Relaxed surfaces of FeGaAl (P4/nmm)

Miller indices refer to the conventional cell with roughly a = 3.1 Å, c = 8.3 Å. A slab's termination, or an adsorbate's site, needn't be the most stable one. Unless it was free, the lattice is the bulk crystal's, which may come from another functional.

A (001) slab (8 Al, 8 Fe and 8 Ga atoms), relaxed in RPBE:
24
Lattice="4.352 0 0 0 4.3519 0 0 0 29.456" pbc="T T F"
Ga 0 1.088 7.109
Ga 2.176 3.264 7.109
Fe 2.176 1.088 8.421
Fe 0 3.264 8.421
Al 0 1.088 9.726
Al 2.176 3.264 9.726
Al 2.176 1.088 11.317
Al 0 3.264 11.317
Fe 0 1.088 12.571
Fe 2.176 3.264 12.571
Ga 2.176 1.088 13.929
Ga 0 3.264 13.929
Ga 0 1.088 15.527
Ga 2.176 3.264 15.527
Fe 2.176 1.088 16.885
Fe 0 3.264 16.885
Al 0 1.088 18.139
Al 2.176 3.264 18.139
Al 2.176 1.088 19.73
Al 0 3.264 19.73
Fe 0 1.088 21.035
Fe 2.176 3.264 21.035
Ga 2.176 1.088 22.347
Ga 0 3.264 22.347

A (001) slab with H added as an adsorbate (16 Al, 16 Fe, 16 Ga and 1 H atoms), relaxed in RPBE with the first 24 atoms held:
49
Lattice="4.352 4.3519 0 -4.352 4.3519 0 0 0 29.456" pbc="T T F"
Ga 0 1.088 5.859
Ga -2.176 3.264 5.859
Ga 2.176 3.264 5.859
Ga 0 5.44 5.859
Fe 0 3.264 7.171
Fe -2.176 5.44 7.171
Fe 2.176 5.44 7.171
Fe 0 7.616 7.171
Al 0 1.088 8.476
Al -2.176 3.264 8.476
Al 2.176 3.264 8.476
Al 0 5.44 8.476
Al 0 3.264 10.067
Al -2.176 5.44 10.067
Al 2.176 5.44 10.067
Al 0 7.616 10.067
Fe 0 1.088 11.321
Fe -2.176 3.264 11.321
Fe 2.176 3.264 11.321
Fe 0 5.44 11.321
Ga 0 3.264 12.679
Ga -2.176 5.44 12.679
Ga 2.176 5.44 12.679
Ga 0 7.616 12.679
Ga 0.008 1.088 14.281
Ga -2.176 3.272 14.281
Ga 2.176 3.256 14.281
Ga -0.008 5.44 14.281
Fe 0 3.264 15.639
Fe 2.176 5.44 15.591
Fe 0 7.616 15.639
Fe -2.176 5.44 15.654
Al -0.029 1.088 16.9
Al -2.176 3.235 16.9
Al 2.176 3.293 16.9
Al 0.029 5.44 16.9
Al 0 3.264 18.475
Al -2.176 5.44 18.464
Al 0 7.616 18.475
Al 2.176 5.44 18.585
Fe -0.002 1.088 19.784
Fe -2.176 3.262 19.784
Fe 2.176 3.266 19.784
Fe 0.002 5.44 19.784
Ga 0 3.264 21.072
Ga -2.176 5.44 21.078
Ga 0 7.616 21.072
Ga 2.176 5.44 21.351
H 2.176 5.44 22.929
